Relaxed structures from a DFT study of interstitial Ru in YAl3N4 (Cm)

They can include metastable forms and reference structures, such as a clean host or a free molecule. Learned potentials proposed many of the starting structures, and made any amorphous part.

A periodic cell (Al27N36RuY9, charge +4, atomic moments summing to 1.8 μB), relaxed in r2SCAN:
73
Lattice="0 -9.8123 0 9.1326 0 5.0285 -8.6343 -4.9061 5.0669" pbc="T T T"
N 0.163 -8.165 1.228
N 0.162 -4.952 1.226
N 0.276 -1.652 1.34
N 2.765 -6.556 1.571
Al 1.815 -8.174 2.072
Al 1.814 -4.938 2.071
Al 1.945 -1.65 2.128
Al -1.311 -8.153 2.34
Al -1.311 -4.963 2.34
Al -1.267 -1.651 2.319
Al 4.429 -6.556 2.561
N -1.239 -9.838 3.247
N -1.239 -3.277 3.247
N -1.181 -6.558 3.363
N 4.688 -1.648 3.411
N 4.636 -8.2 3.51
N 4.635 -4.911 3.509
N 1.264 -8.186 3.912
N 1.264 -4.926 3.911
N -4.611 -9.79 3.96
N -4.473 -6.555 3.99
N -4.61 -3.322 3.96
N 1.543 -1.651 4.079
Al 0.329 -9.751 4.288
Al 0.33 -3.361 4.287
Al 6.287 -8.2 4.443
Al 0.412 -6.556 4.415
Al 6.286 -4.908 4.443
Al 6.458 -1.648 4.371
Al -5.376 -8.041 4.662
Al -5.376 -5.069 4.662
Al -5.24 -11.462 4.851
Y -2.593 -9.762 5.012
Y -2.593 -3.35 5.011
Ru 3.734 -1.653 5.002
Y 3.132 -8.312 5.102
Y -2.567 -6.554 5.07
Y 3.132 -4.801 5.102
N -3.011 -11.462 6.237
N -0.315 -9.912 6.221
N -0.316 -3.195 6.218
N 3.386 -6.557 6.319
Y 1.34 -11.46 6.419
N 3.482 -10.083 6.385
N -2.649 -8.177 6.43
N 6.049 -8.178 6.444
N -2.647 -4.934 6.434
N 6.049 -4.934 6.444
N 3.483 -3.032 6.387
N 6.109 -1.65 6.351
N 0.109 -6.555 6.507
N -5.799 -8.196 6.561
N -5.8 -4.918 6.561
Al 5.315 -9.839 7.038
Al 5.315 -3.275 7.039
Al -1.36 -11.46 7.062
Al -0.902 -8.216 7.097
Al 5.09 -6.556 7.095
Al -0.901 -4.894 7.098
Al -4.108 -14.642 7.507
Al -4.107 -8.28 7.505
Al 1.953 -6.557 7.482
Al 2.879 -9.785 8.094
Al 2.878 -3.327 8.095
N 2.221 -8.148 8.53
N 2.223 -4.964 8.53
N 2.262 -11.462 8.628
N -1.534 -11.459 8.912
N -1.387 -8.21 8.968
N -1.384 -4.897 8.968
Y 0.475 -11.465 9.949
Y 0.591 -8.183 10.034
Y 0.591 -4.932 10.035

A periodic cell (Al27N36RuY9, charge +4), relaxed in r2SCAN:
73
Lattice="0 -9.8123 0 9.1326 0 5.0285 -8.6343 -4.9061 5.0669" pbc="T T T"
N 0.158 -8.145 1.208
N 0.157 -4.969 1.207
N 0.222 -1.651 1.314
N 2.767 -6.555 1.574
Al 1.804 -8.175 2.063
Al 1.803 -4.938 2.063
Al 1.893 -1.649 2.144
Al -1.314 -8.116 2.319
Al -1.315 -4.996 2.319
Al -1.287 -1.651 2.315
Al 4.441 -6.556 2.57
N -1.357 -9.825 3.204
N -1.358 -3.288 3.205
N -1.187 -6.556 3.374
N 4.624 -8.213 3.519
N 4.623 -4.898 3.518
N 4.704 -1.653 3.468
N 1.215 -8.204 3.89
N 1.216 -4.907 3.89
N -4.6 -9.776 3.999
N -4.476 -6.556 3.987
N -4.602 -3.336 4
N 1.344 -1.651 4.011
Al 0.269 -9.782 4.245
Al 0.267 -3.331 4.245
Al 6.472 -1.65 4.276
Al 6.286 -8.191 4.443
Al 0.395 -6.556 4.411
Al 6.287 -4.919 4.441
Al -5.38 -8.037 4.676
Al -5.379 -5.075 4.678
Al -5.235 -11.461 4.853
Y -2.6 -9.753 5.067
Y 3.09 -8.299 5.075
Y -2.574 -6.555 5.076
Y 3.09 -4.815 5.075
Y -2.601 -3.359 5.07
Ru 4.072 -1.647 5.276
N -0.31 -9.903 6.2
N -0.311 -3.208 6.2
N -2.979 -11.462 6.27
Y 1.423 -11.464 6.287
N 3.386 -6.555 6.296
N 5.98 -1.651 6.335
N 3.59 -10.005 6.394
N 6.074 -8.14 6.437
N 6.074 -4.972 6.435
N 3.59 -3.107 6.396
N -2.662 -8.158 6.457
N 0.117 -6.555 6.502
N -2.662 -4.955 6.461
N -5.827 -8.184 6.57
N -5.825 -4.928 6.571
Al -1.287 -11.461 7.05
Al 5.403 -9.76 7.138
Al -0.896 -8.219 7.095
Al 5.091 -6.555 7.079
Al -0.896 -4.892 7.098
Al 5.402 -3.354 7.14
Al -4.131 -14.683 7.54
Al -4.131 -8.24 7.536
Al 1.962 -6.555 7.471
Al 2.903 -9.773 8.09
Al 2.902 -3.339 8.091
N 2.231 -8.145 8.517
N 2.231 -4.967 8.521
N 2.296 -11.462 8.575
N -1.53 -11.461 8.898
N -1.365 -8.229 8.968
N -1.367 -4.882 8.97
Y 0.489 -11.464 9.896
Y 0.597 -8.191 10.024
Y 0.595 -4.922 10.025

A periodic cell (Al27N36RuY9, charge +4, atomic moments summing to 3.5 μB), relaxed in r2SCAN:
73
Lattice="0 -9.8123 0 9.1326 0 5.0285 -8.6343 -4.9061 5.0669" pbc="T T T"
N 0.167 -8.166 1.225
N 0.165 -4.948 1.224
N 0.271 -1.65 1.315
N 2.759 -6.556 1.566
Al 1.815 -8.181 2.074
Al 1.814 -4.931 2.074
Al 1.919 -1.649 2.132
Al -1.306 -8.145 2.338
Al -1.307 -4.968 2.338
Al -1.248 -1.65 2.329
Al 4.42 -6.557 2.558
N -1.259 -9.819 3.247
N -1.258 -3.293 3.247
N -1.173 -6.556 3.361
N 4.741 -1.651 3.432
N 4.639 -8.199 3.506
N 4.638 -4.915 3.505
N -4.602 -9.795 3.947
N 1.264 -8.193 3.918
N 1.265 -4.917 3.917
N -4.602 -3.317 3.947
N -4.475 -6.555 3.988
N 1.381 -1.648 4.06
Al 0.305 -9.758 4.282
Al 0.306 -3.353 4.282
Al 6.29 -8.199 4.446
Al 0.414 -6.555 4.417
Al 6.29 -4.911 4.446
Al 6.45 -1.649 4.402
Al -5.376 -8.042 4.662
Al -5.376 -5.069 4.662
Al -5.235 -11.462 4.848
Y -2.596 -9.763 5.021
Y -2.596 -3.351 5.021
Ru 3.677 -1.651 5.016
Y 3.142 -8.301 5.093
Y -2.566 -6.557 5.063
Y 3.143 -4.813 5.093
N -0.333 -13.014 6.234
N -3.022 -11.464 6.239
N -0.333 -9.908 6.235
N 3.388 -6.558 6.318
Y 1.285 -11.46 6.417
N 3.513 -10.089 6.355
N -2.653 -8.173 6.424
N 6.053 -8.171 6.442
N -2.652 -4.941 6.427
N 6.052 -4.94 6.442
N 3.511 -3.026 6.356
N 6.19 -1.65 6.403
N 0.108 -6.555 6.513
N -5.799 -8.19 6.568
N -5.797 -4.922 6.569
Al -1.381 -11.461 7.076
Al 5.385 -9.848 7.055
Al -0.914 -8.212 7.106
Al 5.093 -6.556 7.095
Al -0.913 -4.899 7.106
Al 5.382 -3.264 7.054
Al -4.098 -14.664 7.521
Al -4.098 -8.261 7.518
Al 1.948 -6.557 7.475
Al 2.895 -9.792 8.08
Al 2.894 -3.32 8.08
N 2.228 -8.158 8.511
N 2.23 -4.955 8.511
N 2.268 -11.462 8.607
N -1.529 -11.46 8.923
N -1.389 -8.216 8.976
N -1.389 -4.893 8.977
Y 0.487 -11.463 9.949
Y 0.591 -8.184 10.021
Y 0.59 -4.928 10.021

A periodic cell (Al27N36RuY9, atomic moments summing to 1.7 μB), relaxed in r2SCAN:
73
Lattice="0 -9.8123 0 9.1326 0 5.0285 -8.6343 -4.9061 5.0669" pbc="T T T"
Y 0.038 -3.274 0.041
N 0.179 -4.968 1.348
N 0.177 -1.585 1.349
N 0.032 -8.184 1.424
N 2.757 -9.716 2.127
N 2.755 -6.648 2.147
Al 1.819 -4.941 2.215
Al 1.82 -1.608 2.211
Al 1.562 -8.187 2.426
Al -1.337 -4.941 2.44
Al -1.339 -1.607 2.442
Al -1.409 -8.18 2.536
Al 4.679 -9.776 2.601
Al 4.687 -6.585 2.606
N -1.228 -3.274 3.361
N -1.316 -9.849 3.509
N -1.313 -6.511 3.506
N 4.819 -4.893 3.468
N 4.817 -1.656 3.468
N 4.938 -8.182 3.583
N -4.498 -3.273 3.714
Al -5.517 -11.444 3.81
N -4.684 -9.779 3.81
N -4.686 -6.563 3.82
Al -5.517 -4.9 3.826
N 1.207 -11.461 4.041
N 1.208 -4.894 4.043
N 1.036 -8.181 4.19
Al -5.578 -8.175 4.379
Al 6.424 -4.922 4.465
Al 0.346 -3.273 4.456
Al 6.422 -1.623 4.465
Al 0.267 -9.847 4.581
Al 6.501 -8.178 4.558
Al 0.269 -6.511 4.579
Y 3.167 -8.175 4.857
Y 3.224 -4.932 4.968
Y 3.221 -1.611 4.968
Y -8.384 -11.505 5.058
Y -2.854 -9.852 5.083
Y -2.847 -6.512 5.082
Y -8.395 -4.863 5.058
Y -2.599 -3.271 5.109
Ru -5.295 -13.049 5.698
N 3.35 -9.753 6.285
N 3.35 -6.602 6.29
N 3.399 -3.273 6.295
N -2.594 -8.182 6.367
N 6.059 -4.937 6.437
N -0.005 -3.274 6.432
N 6.057 -1.607 6.437
N -2.546 -11.442 6.464
N 0.03 -9.803 6.532
N 6.073 -8.175 6.512
N 0.029 -6.552 6.53
N -2.554 -4.918 6.46
N -5.819 -8.183 6.577
Al 5.178 -3.273 6.926
Al 5.081 -9.748 7.001
Al 5.08 -6.603 7.006
Al -0.902 -8.178 7.138
Al -0.84 -11.431 7.189
Al -0.846 -4.926 7.187
Al 1.759 -3.273 7.236
Al 1.8 -9.749 7.342
Al 1.8 -6.604 7.347
Al -4.005 -8.18 7.552
N 1.911 -11.447 8.157
N 1.914 -4.907 8.168
N 1.938 -8.178 8.429
N -1.365 -8.178 9.018
N -1.251 -11.44 9.079
N -1.256 -4.917 9.076

A periodic cell (Al27N36RuY9, atomic moments summing to 1.8 μB), relaxed in r2SCAN:
73
Lattice="0 -9.8123 0 9.1326 0 5.0285 -8.6343 -4.9061 5.0669" pbc="T T T"
Y -0.114 -9.746 0.104
Y -0.154 -6.59 0.102
N 0.15 -1.635 1.35
N 0.487 -8.149 1.397
N 0.156 -4.908 1.37
Ru -2.365 -8.871 1.998
Al 2.173 -8.19 2.113
Al 1.868 -4.891 2.117
Al 1.852 -1.64 2.095
Al -1.284 -4.865 2.524
Al -1.296 -1.652 2.487
Al -0.363 -7.984 2.985
N 4.565 -8.193 3.214
N 4.732 -4.893 3.394
N 4.706 -1.669 3.425
N -1.046 -9.79 3.473
N -1.191 -3.236 3.487
N -0.93 -6.343 3.641
N -4.719 -6.563 3.944
N -4.703 -13.11 4.044
N 1.306 -11.441 3.986
N 1.268 -8.138 4.048
N 1.405 -4.796 4.017
N -4.83 -9.911 4.096
Al 6.216 -8.14 4.202
Al 6.318 -4.908 4.409
Al 6.297 -1.64 4.44
Al -5.588 -8.197 4.518
Al -5.589 -4.945 4.529
Al 0.416 -3.246 4.522
Al -5.655 -11.511 4.609
Al 0.482 -9.866 4.632
Al 0.566 -6.359 4.743
Y -2.763 -9.791 4.919
Y -2.696 -6.597 4.894
Y 9.103 -3.277 5.045
Y 3.219 -1.701 5.044
Y 3.335 -8.191 5.123
Y 3.307 -4.861 5.066
Y -2.734 -3.295 5.069
N 5.562 -7.858 5.951
N -2.56 -11.401 6.311
N -2.581 -8.189 6.321
N -2.571 -5 6.324
N 3.208 -9.901 6.419
N 3.175 -6.486 6.396
N -5.834 -8.17 6.543
N -5.765 -4.99 6.529
N 0.068 -3.276 6.518
N 3.309 -3.27 6.484
N -5.771 -11.397 6.572
N 0.087 -9.809 6.553
N 0.096 -6.53 6.621
N 6.006 -4.907 6.572
N 5.973 -1.734 6.562
Al -0.878 -11.428 7.098
Al -0.901 -8.172 7.131
Al 4.924 -6.49 7.101
Al -0.9 -4.93 7.133
Al 5.017 -3.331 7.21
Al 4.776 -10.127 7.319
Al -4.033 -11.389 7.435
Al -4.038 -4.995 7.437
Al -4.045 -8.181 7.463
Al 1.783 -9.849 7.581
Al 1.801 -6.53 7.591
Al 1.804 -3.292 7.57
N 1.951 -8.196 8.517
N 1.861 -11.483 8.593
N 1.901 -4.912 8.587
N -1.475 -11.433 8.905
N -1.447 -8.173 8.998
N -1.499 -4.897 8.953

A periodic cell (Al27N36RuY9, charge -1, atomic moments summing to 0.9 μB), relaxed in r2SCAN:
73
Lattice="0 -9.8123 0 9.1326 0 5.0285 -8.6343 -4.9061 5.0669" pbc="T T T"
Y -0.004 -9.795 0.06
N 0.162 -4.916 1.298
N 0.274 -8.169 1.428
N 0.195 -1.644 1.393
N -3.139 -11.404 2.139
Al 1.963 -8.158 2.143
Al 1.855 -4.897 2.076
Al 1.898 -1.628 2.12
N -3.124 -8.268 2.364
Al -1.237 -4.906 2.5
Al -1.234 -11.41 2.575
Al -1.15 -8.225 2.62
N 4.66 -8.131 3.04
N 4.695 -1.598 3.161
N 4.695 -4.865 3.36
N -1.015 -6.523 3.472
N -1.057 -3.289 3.467
N -0.925 -9.832 3.586
Al 6.362 -8.113 3.754
Al 6.375 -1.527 3.92
N 1.537 -8.166 4.036
N 1.405 -4.892 3.958
N 1.498 -1.639 4.014
N -4.725 -13.101 4.058
N -4.722 -6.51 4.07
N -4.87 -9.832 4.196
Al 6.314 -4.86 4.321
Al 0.57 -6.554 4.479
Al -5.594 -4.904 4.508
Al 0.538 -3.249 4.47
Al -5.649 -11.481 4.598
Al 0.632 -9.8 4.567
Al -5.619 -8.148 4.583
Y -2.721 -9.755 4.825
Y -2.668 -6.563 4.91
Y -2.686 -3.205 4.938
Y 3.565 -8.262 5.029
Y 9.05 -3.239 5.05
Y 3.467 -1.614 5.041
Y 8.985 -6.604 5.072
Y 3.302 -4.934 5.075
Ru 6.503 -9.445 5.727
N -2.536 -11.342 6.25
N -2.501 -4.897 6.218
N -2.537 -8.195 6.286
N 3.418 -6.626 6.391
N 0.18 -6.548 6.437
N 3.392 -3.255 6.399
N 0.16 -3.221 6.43
N -5.845 -11.412 6.543
N 0.179 -9.771 6.515
N 3.259 -9.844 6.467
N -5.849 -8.167 6.543
N -5.86 -4.911 6.473
N 6.055 -4.927 6.577
Al -0.743 -4.892 6.91
Al -0.811 -11.343 6.979
Al -0.819 -8.181 7.022
Al -4.087 -4.894 7.239
Al -4.074 -11.343 7.321
Al 5.041 -6.588 7.283
Al 5.04 -3.27 7.257
Al -4.065 -8.184 7.365
Al 4.806 -9.879 7.457
Al 1.898 -6.567 7.489
Al 1.875 -3.255 7.497
Al 1.82 -9.813 7.578
N 1.962 -4.913 8.442
N 1.933 -8.149 8.538
N 1.892 -11.484 8.559
N -1.304 -4.858 8.685
N -1.432 -11.34 8.792
N -1.445 -8.124 8.885

A periodic cell (Al27N36RuY9, charge -2), relaxed in r2SCAN:
73
Lattice="0 -9.8123 0 9.1326 0 5.0285 -8.6343 -4.9061 5.0669" pbc="T T T"
N 0.014 -8.212 1.444
N 0.169 -4.995 1.36
N 0.156 -1.61 1.36
N 2.812 -3.294 1.581
Al 1.791 -4.985 2.26
Al 1.777 -1.624 2.265
N 2.745 -9.772 2.353
Al 1.559 -8.235 2.447
N 2.743 -6.675 2.373
Al -1.364 -4.939 2.452
Al -1.372 -1.628 2.461
Al 4.67 -9.763 2.578
Al -1.429 -8.19 2.551
N 4.883 -4.917 3.441
N -1.296 -3.288 3.407
N 4.881 -1.666 3.445
N -1.368 -9.863 3.528
N -1.343 -6.516 3.512
N 4.986 -8.198 3.595
N -4.593 -3.234 3.592
N -4.663 -9.698 3.721
N -4.674 -6.536 3.792
Al -5.489 -11.379 3.878
Al -5.497 -4.847 3.945
N 1.122 -11.488 4.075
N 1.144 -4.894 4.071
N 0.971 -8.198 4.206
Al -5.548 -8.143 4.282
Al 6.466 -4.94 4.458
Al 0.273 -3.288 4.523
Al 6.458 -1.623 4.459
Al 0.22 -9.858 4.601
Al 6.542 -8.177 4.563
Al 0.241 -6.522 4.589
Y 3.15 -8.152 4.775
Y 3.219 -4.958 4.875
Y 3.203 -1.567 4.863
Y -2.81 -13.084 5.103
Y -8.297 -11.538 5.066
Y -2.916 -9.899 5.107
Y -8.554 -8.21 5.109
Y -2.86 -6.505 5.099
Y -8.35 -4.872 5.067
Ru -5.377 -12.904 5.677
N 3.382 -3.263 6.14
N 3.35 -9.734 6.213
N 3.353 -6.594 6.243
N -2.577 -8.201 6.346
N 6.062 -4.926 6.409
N 6.061 -1.6 6.407
N -2.474 -11.469 6.484
N 0.045 -9.801 6.545
N 6.081 -8.155 6.495
N 0.035 -6.549 6.54
N -2.521 -4.913 6.466
N 0.053 -3.283 6.484
Al 5.075 -9.73 6.946
Al 5.121 -3.26 6.875
Al 5.071 -6.576 6.983
Al -0.885 -8.185 7.132
Al -0.788 -11.457 7.2
Al -0.823 -4.901 7.187
Al 1.845 -3.26 7.225
Al 1.829 -9.744 7.307
Al 1.827 -6.569 7.326
Al -3.937 -11.54 7.642
Al -3.969 -8.193 7.562
N 1.951 -11.414 8.126
N 1.958 -4.899 8.171
N 1.947 -8.156 8.4
N -1.32 -8.185 9.018
N -1.185 -11.451 9.096
N -1.207 -4.917 9.085

A periodic cell (Al27N36RuY9, charge +3, atomic moments summing to 0.9 μB), relaxed in r2SCAN:
73
Lattice="0 -9.8123 0 9.1326 0 5.0285 -8.6343 -4.9061 5.0669" pbc="T T T"
N 0.162 -8.155 1.227
N 0.16 -4.961 1.226
N 0.237 -1.652 1.326
N 2.775 -6.556 1.593
Al 1.814 -8.177 2.076
Al 1.814 -4.937 2.075
Al 1.912 -1.65 2.146
Al -1.32 -8.142 2.331
Al -1.321 -4.971 2.331
Al -1.304 -1.65 2.301
Al 4.458 -6.556 2.567
N -1.295 -9.834 3.223
N -1.296 -3.279 3.223
N -1.181 -6.557 3.364
N 4.758 -1.651 3.374
N 4.638 -8.213 3.504
N 4.637 -4.898 3.503
N 1.24 -8.2 3.905
N 1.24 -4.91 3.905
N -4.617 -9.782 4.006
N -4.47 -6.556 3.99
N -4.617 -3.331 4.009
N 1.41 -1.65 4.021
Al 0.299 -9.782 4.268
Al 0.298 -3.329 4.265
Al 6.449 -1.649 4.277
Al 6.289 -8.199 4.429
Al 0.411 -6.555 4.414
Al 6.289 -4.91 4.429
Al -5.377 -8.04 4.677
Al -5.376 -5.073 4.679
Al -5.258 -11.462 4.865
Y -2.597 -9.769 5.031
Y -2.596 -3.341 5.034
Y 3.121 -8.317 5.087
Y -2.56 -6.556 5.071
Y 3.121 -4.795 5.087
Ru 3.955 -1.651 5.13
N -0.296 -9.907 6.207
N -0.297 -3.201 6.205
N -2.963 -11.461 6.265
Y 1.473 -11.465 6.318
N 3.379 -6.556 6.306
N 6.019 -1.65 6.318
N 3.485 -10.033 6.438
N -2.644 -8.179 6.422
N 6.05 -8.166 6.439
N -2.643 -4.934 6.424
N 6.049 -4.945 6.439
N 3.485 -3.08 6.441
N 0.117 -6.555 6.498
N -5.817 -8.189 6.567
N -5.816 -4.925 6.569
Al -1.269 -11.46 7.04
Al 5.3 -9.806 7.07
Al -0.89 -8.23 7.085
Al 5.083 -6.556 7.084
Al -0.89 -4.88 7.086
Al 5.3 -3.307 7.072
Al -4.107 -14.687 7.52
Al -4.108 -8.237 7.517
Al 1.957 -6.556 7.483
Al 2.866 -9.779 8.124
Al 2.866 -3.333 8.127
N 2.222 -8.133 8.544
N 2.224 -4.979 8.547
N 2.269 -11.461 8.66
N -1.534 -11.46 8.896
N -1.36 -8.228 8.958
N -1.36 -4.881 8.958
Y 0.46 -11.465 9.935
Y 0.591 -8.187 10.036
Y 0.59 -4.928 10.038

A periodic cell (Al27N36RuY9, charge +3, atomic moments summing to 2.7 μB), relaxed in r2SCAN:
73
Lattice="0 -9.8123 0 9.1326 0 5.0285 -8.6343 -4.9061 5.0669" pbc="T T T"
N 0.163 -8.159 1.228
N 0.161 -4.955 1.227
N 0.254 -1.652 1.299
N 2.767 -6.556 1.581
Al 1.812 -8.18 2.08
Al 1.811 -4.933 2.079
Al 1.894 -1.65 2.157
Al -1.317 -8.144 2.337
Al -1.317 -4.969 2.337
Al -1.255 -1.651 2.33
Al 4.44 -6.556 2.565
N -1.28 -9.816 3.242
N -1.28 -3.297 3.243
N -1.177 -6.557 3.363
N 4.752 -1.651 3.367
N 4.638 -8.204 3.505
N 4.636 -4.909 3.505
N 1.252 -8.198 3.916
N 1.252 -4.914 3.915
N 1.294 -11.462 4.022
N -4.621 -9.789 3.991
N -4.479 -6.556 3.99
N -4.62 -3.322 3.992
Al 0.293 -9.773 4.27
Al 0.292 -3.339 4.27
Al 6.286 -8.2 4.442
Al 0.413 -6.556 4.418
Al 6.285 -4.909 4.442
Al 6.462 -1.649 4.385
Al -5.382 -8.044 4.673
Al -5.382 -5.067 4.673
Al -5.272 -11.462 4.85
Y -2.603 -9.774 5.025
Y -2.604 -3.338 5.027
Ru 3.874 -1.65 5.022
Y 3.133 -8.331 5.095
Y -2.569 -6.556 5.062
Y 3.133 -4.781 5.095
N -0.301 -9.91 6.237
N -0.301 -3.198 6.237
N -2.977 -11.462 6.27
Y 1.392 -11.461 6.333
N 3.38 -6.557 6.302
N 3.519 -10.071 6.4
N -2.649 -8.181 6.416
N 6.051 -8.169 6.439
N -2.647 -4.932 6.419
N 6.051 -4.943 6.439
N 3.519 -3.042 6.4
N 6.179 -1.65 6.405
N 0.108 -6.555 6.508
N -5.812 -8.188 6.574
N -5.812 -4.927 6.575
Al 5.345 -9.844 7.045
Al 5.344 -3.268 7.047
Al -1.314 -11.46 7.072
Al -0.906 -8.223 7.093
Al 5.08 -6.556 7.085
Al -0.905 -4.887 7.094
Al -4.102 -14.666 7.514
Al -4.103 -8.259 7.513
Al 1.957 -6.557 7.476
Al 2.887 -9.787 8.086
Al 2.887 -3.324 8.087
N 2.227 -8.147 8.525
N 2.228 -4.965 8.526
N 2.263 -11.462 8.627
N -1.532 -11.46 8.924
N -1.381 -8.217 8.966
N -1.38 -4.891 8.966
Y 0.478 -11.463 9.94
Y 0.591 -8.191 10.021
Y 0.591 -4.923 10.022

A periodic cell (Al27N36RuY9, charge +5, atomic moments summing to 0.8 μB), relaxed in r2SCAN:
73
Lattice="0 -9.8123 0 9.1326 0 5.0285 -8.6343 -4.9061 5.0669" pbc="T T T"
N 0.156 -8.149 1.203
N 0.155 -4.966 1.201
N 0.225 -1.652 1.294
N 2.762 -6.555 1.572
Al 1.796 -8.169 2.063
Al 1.796 -4.942 2.062
Al 1.884 -1.65 2.142
Al -1.315 -8.108 2.31
Al -1.314 -5.005 2.311
Al -1.26 -1.651 2.316
Al 4.418 -6.556 2.586
N -1.383 -9.825 3.187
N -1.382 -3.289 3.189
N -1.194 -6.557 3.372
N 4.613 -8.209 3.534
N 4.612 -4.902 3.533
N 4.669 -1.652 3.51
N 1.211 -8.205 3.89
N 1.212 -4.908 3.889
N -4.59 -9.779 3.992
N -4.478 -6.555 3.982
N -4.59 -3.332 3.993
N 1.315 -1.65 4.014
Al 0.255 -9.773 4.23
Al 0.256 -3.34 4.23
Al 6.543 -1.649 4.291
Al 0.389 -6.556 4.408
Al 6.279 -8.19 4.453
Al 6.279 -4.919 4.453
Al -5.376 -8.034 4.671
Al -5.376 -5.077 4.672
Al -5.211 -11.461 4.866
Y -2.592 -9.752 5.079
Y 3.079 -8.315 5.09
Y -2.581 -6.555 5.076
Y 3.081 -4.796 5.089
Y -2.593 -3.36 5.081
Ru 4.14 -1.653 5.278
N -0.324 -9.912 6.2
N -0.326 -3.196 6.199
N -3.014 -11.462 6.273
Y 1.363 -11.463 6.297
N 3.377 -6.556 6.284
N 5.989 -1.651 6.319
N 3.616 -10.045 6.38
N 6.069 -8.135 6.435
N 6.068 -4.976 6.435
N 3.611 -3.069 6.383
N -2.666 -8.151 6.475
N 0.111 -6.555 6.504
N -2.667 -4.963 6.479
N -5.823 -8.181 6.573
N -5.825 -4.932 6.574
Al -1.339 -11.459 7.075
Al -0.892 -8.217 7.09
Al 5.079 -6.556 7.074
Al -0.892 -4.893 7.091
Al 5.456 -9.752 7.171
Al 5.453 -3.362 7.173
Al -4.139 -14.647 7.533
Al -4.138 -8.276 7.531
Al 1.96 -6.556 7.467
Al 2.924 -9.787 8.084
Al 2.922 -3.324 8.088
N 2.245 -8.16 8.496
N 2.245 -4.953 8.499
N 2.299 -11.461 8.556
N -1.536 -11.46 8.916
N -1.364 -8.227 8.963
N -1.365 -4.881 8.965
Y 0.501 -11.464 9.893
Y 0.613 -8.196 10.006
Y 0.611 -4.917 10.008

A periodic cell (Al54N72RuY18, charge +2), relaxed in r2SCAN:
145
Lattice="-6.4205 -3.2708 -10.0826 -5.9223 -11.4476 0.0128 -11.8446 6.5415 0.0256" pbc="T T T"
Y -12.33 -14.679 -10.065
Y -12.327 -8.204 -10.061
Y -12.338 -4.911 -10.06
Y -12.352 -1.643 -10.063
N -12.09 -13.062 -8.664
N -12.089 -9.828 -8.665
N -18.068 -8.191 -8.736
N -12.166 -6.565 -8.728
N -18.105 -4.911 -8.732
N -12.168 -3.275 -8.719
N -18.07 -1.62 -8.729
N -12.168 -0.004 -8.729
N -18.089 1.667 -8.722
N -15.4 -9.818 -8.591
N -21.267 -8.279 -8.628
N -9.422 -8.07 -8.649
N -15.427 -6.544 -8.595
N -21.354 -4.905 -8.601
N -9.496 -4.887 -8.606
N -15.429 -3.28 -8.594
N -9.479 -1.627 -8.599
N -15.424 -0.012 -8.602
Al -10.255 -9.612 -8.047
Al -16.387 -8.167 -7.975
Al -22.098 -6.738 -8.022
Al -10.465 -6.494 -7.985
Al -16.401 -4.908 -7.986
Al -10.474 -3.273 -7.974
Al -16.378 -1.643 -7.979
Al -10.48 0.002 -7.986
Al -16.385 1.591 -7.975
Al -13.705 -9.745 -7.615
Al -19.51 -8.225 -7.6
Al -13.662 -6.529 -7.623
Al -19.549 -4.907 -7.597
Al -7.73 -4.905 -7.632
Al -13.659 -3.274 -7.615
Al -7.782 -1.7 -7.623
Al -19.512 -1.587 -7.597
Al -13.653 -0.011 -7.618
Ru -11.568 -11.446 -7.491
N -19.488 -6.56 -6.651
N -19.487 -3.253 -6.651
N -13.438 -11.446 -6.593
N -13.547 -8.162 -6.627
N -7.598 -6.519 -6.634
N -13.534 -4.909 -6.635
N -7.618 -3.279 -6.632
N -13.535 -1.64 -6.633
N -13.519 1.614 -6.627
N -11.063 -9.833 -6.055
N -16.974 -8.176 -6.112
N -11.037 -6.546 -6.118
N -16.996 -4.905 -6.122
N -11.034 -3.274 -6.112
N -16.972 -1.634 -6.11
N -5.137 -1.61 -6.064
N -11.022 -0.006 -6.119
N -16.952 1.648 -6.105
Al -11.949 -8.156 -5.582
Al -17.86 -6.545 -5.601
Al -11.931 -4.904 -5.598
Al -17.858 -3.264 -5.603
Al -6.021 -3.286 -5.587
Al -11.926 -1.64 -5.602
Al -17.839 0.01 -5.58
Al -11.918 1.624 -5.596
Al -11.917 -11.446 -5.208
Y -9.092 -9.808 -5.014
Y -15.054 -8.182 -5.01
Y -20.933 -6.543 -4.984
Y -9.106 -6.532 -5.03
Y -15.055 -4.905 -5.044
Y -9.121 -3.266 -5.008
Y -15.036 -1.638 -5.025
Y -9.101 -0.005 -5.048
Y -15.018 1.636 -5.02
N -8.997 -11.444 -3.664
N -8.99 -8.17 -3.684
N -14.911 -6.535 -3.685
N -8.976 -4.905 -3.669
N -14.909 -3.281 -3.683
N -8.98 -1.614 -3.677
N -14.903 0 -3.673
N -8.981 1.613 -3.688
N -14.906 3.268 -3.663
N -12.241 -8.184 -3.556
N -18.17 -6.537 -3.571
N -6.311 -6.533 -3.576
N -12.23 -4.91 -3.568
N -18.174 -3.27 -3.567
N -6.316 -3.262 -3.558
N -12.234 -1.638 -3.567
N -12.231 1.632 -3.57
N -6.319 0.001 -3.393
Al -7.278 -8.167 -2.966
Al -13.197 -3.276 -2.953
Al -13.202 -6.539 -2.949
Al -19.118 -4.905 -2.918
Al -7.273 -4.906 -2.934
Al -7.305 -1.659 -2.882
Al -13.191 -0.003 -2.945
Al -7.307 1.661 -2.891
Al -13.188 3.271 -2.941
Al -10.466 -8.173 -2.566
Al -16.397 -6.545 -2.58
Al -10.47 -4.905 -2.574
Al -16.399 -3.281 -2.592
Al -4.541 -3.265 -2.578
Al -10.471 -1.632 -2.57
Al -16.391 0.012 -2.581
Al -10.469 1.625 -2.577
Al -4.502 0 -2.504
N -10.334 -9.796 -1.558
N -10.343 -6.537 -1.585
N -16.286 -4.912 -1.582
N -4.427 -4.903 -1.593
N -10.339 -3.271 -1.59
N -16.284 -1.639 -1.606
N -4.402 -1.646 -1.57
N -10.346 -0.002 -1.583
N -10.345 3.271 -1.609
N -7.85 -8.17 -1.093
N -13.767 -6.555 -1.094
N -7.827 -4.909 -1.062
N -13.778 -3.277 -1.082
N -13.774 0.004 -1.075
N -1.91 0.011 -1.083
N -7.862 1.64 -1.055
N -13.741 3.285 -1.08
N -7.854 -1.646 -1.045
Al -8.726 -9.802 -0.56
Al -8.733 -6.534 -0.576
Al -14.639 -4.933 -0.609
Al -14.658 -1.636 -0.616
Al -2.789 -1.636 -0.56
Al -14.629 1.664 -0.599
Al -8.738 3.271 -0.566
Al -8.734 -3.278 -0.546
Al -8.74 -0.005 -0.544
Y -5.937 -8.173 -0.066
Y -11.851 -6.555 0.008
Y -11.844 -3.279 0.008
Y -11.845 0.008 0.019
Y -11.822 3.288 0.015
